Relaxed structures: KTlRuF6

In KTlRuF6, every K atom was replaced by Na, Rb, Ag or Cs. Each began in the structure of KTlRuF6, and the atoms and the lattice relaxed within its symmetry.

KTlRuF6 (F-43m), spin-polarized, unstable to distortion according to a learned potential, relaxed in PBEsol (VASP):
{"group": "F-43m", "cell": {"a": 8.4}, "sites": [["F", "24g", 0.0208, 0.25, 0.25], ["K", "4a", 0, 0, 0], ["Ru", "4c", 0.25, 0.25, 0.25], ["Tl", "4b", 0, 0, 0.5]]}

NaTlRuF6 (F-43m), spin-polarized, unstable to distortion according to a learned potential, relaxed in PBEsol (VASP):
{"group": "F-43m", "cell": {"a": 8.248}, "sites": [["F", "24g", 0.0167, 0.25, 0.25], ["Na", "4a", 0, 0, 0], ["Ru", "4c", 0.25, 0.25, 0.25], ["Tl", "4b", 0, 0, 0.5]]}

RbTlRuF6 (F-43m), spin-polarized, relaxed in PBEsol (VASP):
{"group": "F-43m", "cell": {"a": 8.525}, "sites": [["F", "24g", 0.024, 0.25, 0.25], ["Rb", "4a", 0, 0, 0], ["Ru", "4c", 0.25, 0.25, 0.25], ["Tl", "4b", 0, 0, 0.5]]}

AgTlRuF6 (F-43m), spin-polarized, unstable to distortion according to a learned potential, relaxed in PBEsol (VASP):
{"group": "F-43m", "cell": {"a": 8.165}, "sites": [["Ag", "4a", 0, 0, 0], ["F", "24g", 0.0144, 0.25, 0.25], ["Ru", "4c", 0.25, 0.25, 0.25], ["Tl", "4b", 0, 0, 0.5]]}

CsTlRuF6 (F-43m), spin-polarized, relaxed in PBEsol (VASP):
{"group": "F-43m", "cell": {"a": 8.744}, "sites": [["Cs", "4a", 0, 0, 0], ["F", "24g", 0.0295, 0.25, 0.25], ["Ru", "4c", 0.25, 0.25, 0.25], ["Tl", "4b", 0, 0, 0.5]]}

RbTlRuF6 (F-43m), held on the lattice of KTlRuF6, spin-polarized, relaxed in r2SCAN (VASP):
{"group": "F-43m", "cell": {"a": 8.4}, "sites": [["F", "24g", 0.0203, 0.25, 0.25], ["Rb", "4a", 0, 0, 0], ["Ru", "4c", 0.25, 0.25, 0.25], ["Tl", "4b", 0, 0, 0.5]]}

RbTlRuF6 (F-43m), held on the lattice of KTlRuF6, spin-polarized, relaxed in PBEsol (VASP):
{"group": "F-43m", "cell": {"a": 8.401}, "sites": [["F", "24g", 0.0208, 0.25, 0.25], ["Rb", "4a", 0, 0, 0], ["Ru", "4c", 0.25, 0.25, 0.25], ["Tl", "4b", 0, 0, 0.5]]}
